Relaxed point defects in Zr24N31 (Pm)

Each is one defect in a periodic cell, named by the atoms that it adds and removes. Nearby atoms may have rearranged, and its site needn't be the most stable one. Unless it was free, the lattice is the bulk crystal's, which may come from another functional.

One interstitial H atom (HN31Zr24), relaxed in r2SCAN with the lattice free:
56
Lattice="0 -6.5309 0 -9.7697 0 0.0014 0.0202 0 -10.8499" pbc="T T T"
N -1.386 -3.267 -10.684
N -1.412 -0.001 -10.712
N -3.937 -4.96 -10.565
N -3.937 -1.574 -10.565
Zr -5.954 -4.861 -9.773
Zr -5.954 -1.673 -9.773
Zr -9.02 -0.001 -9.554
Zr -9.078 -3.267 -9.521
Zr -2.235 -4.903 -9.269
Zr -2.235 -1.63 -9.269
N -7.143 -3.267 -8.571
N -7.133 -0.001 -8.6
N -0.082 -4.904 -8.459
N -0.082 -1.629 -8.459
N -4.946 -4.883 -7.86
N -4.946 -1.65 -7.86
N -2.303 -0.001 -7.754
N -2.298 -3.267 -7.747
Zr -7.072 -4.895 -6.999
Zr -7.072 -1.639 -6.999
Zr -4.184 -0.001 -6.771
Zr -4.158 -3.267 -6.742
Zr -1.014 -4.898 -6.478
Zr -1.014 -1.636 -6.478
N -8.75 -4.901 -5.784
N -8.75 -1.633 -5.784
N -6.253 -3.267 -5.589
N -6.248 -0.001 -5.589
N -3.489 -4.921 -5.219
N -3.489 -1.613 -5.219
N -0.995 -3.267 -5.128
N -0.977 -0.001 -5.106
Zr -8.708 -3.267 -4.422
Zr -8.694 -0.001 -4.443
Zr -5.57 -4.899 -4.062
Zr -5.57 -1.634 -4.062
Zr -2.624 -0.001 -3.92
Zr -2.602 -3.267 -3.815
N -7.464 -4.873 -3.152
N -7.464 -1.66 -3.152
N -4.765 -3.267 -2.983
N -4.962 -0.001 -2.783
N -9.692 -3.267 -2.449
N -9.575 -0.001 -2.404
N -2.535 -4.935 -2.341
N -2.535 -1.599 -2.341
Zr -7.556 -0.001 -1.685
Zr -7.537 -3.267 -1.603
Zr -0.683 -4.891 -1.342
Zr -0.683 -1.643 -1.342
Zr -3.677 -0.001 -1.063
Zr -3.889 -3.267 -1.023
N -5.9 -3.267 -0.332
N -8.299 -4.925 -0.187
N -8.299 -1.609 -0.187
H -5.927 -0.001 -0.236
